Relaxed surfaces of TaAu2 (Cmcm)

Miller indices refer to the conventional cell with roughly a = 8.8 Å, b = 5.0 Å, c = 4.8 Å. A slab's termination, or an adsorbate's site, needn't be the most stable one. Unless it was free, the lattice is the bulk crystal's, which may come from another functional.

A (001) slab (12 Au and 6 Ta atoms), relaxed in r2SCAN+rVV10:
18
Lattice="4.9381 0 0 2.4068 4.3119 0 0 0 26.8827" pbc="T T F"
Au 2.803 0.825 7.344
Au 5.259 2.267 7.344
Ta 2.727 3.766 7.596
Ta 4.407 0.904 9.733
Au 1.907 2.353 9.87
Au 4.361 3.793 9.87
Au 2.907 0.686 12.232
Au 5.329 2.108 12.232
Ta 2.831 3.589 12.285
Ta 4.513 0.723 14.597
Au 2.016 2.204 14.651
Au 4.438 3.626 14.651
Au 2.984 0.518 17.012
Au 5.438 1.959 17.012
Ta 2.938 3.408 17.15
Ta 4.618 0.546 19.287
Au 2.086 2.045 19.538
Au 4.542 3.487 19.538

A (010) slab (20 Au and 10 Ta atoms), relaxed in r2SCAN+rVV10:
30
Lattice="4.7931 0 0 0 8.517 0 0 0 25.6578" pbc="T T F"
Au 1.198 2.824 7.549
Au 1.198 5.693 7.549
Ta 1.198 0 7.876
Au 3.595 1.414 7.907
Au 3.595 7.103 7.907
Ta 3.595 4.259 8.152
Ta 1.198 4.259 9.985
Au 1.198 1.476 10.111
Au 1.198 7.041 10.111
Ta 3.595 0 10.556
Au 3.595 2.85 10.635
Au 3.595 5.667 10.635
Ta 1.198 0 12.469
Au 1.198 2.863 12.566
Au 1.198 5.654 12.566
Au 3.595 1.396 13.092
Au 3.595 7.121 13.092
Ta 3.595 4.259 13.189
Au 1.198 1.408 15.023
Au 1.198 7.109 15.023
Ta 1.198 4.259 15.102
Au 3.595 2.782 15.547
Au 3.595 5.735 15.547
Ta 3.595 0 15.672
Ta 1.198 0 17.506
Au 1.198 2.845 17.75
Ta 3.595 4.259 17.782
Au 1.198 5.672 17.75
Au 3.595 1.435 18.108
Au 3.595 7.082 18.108
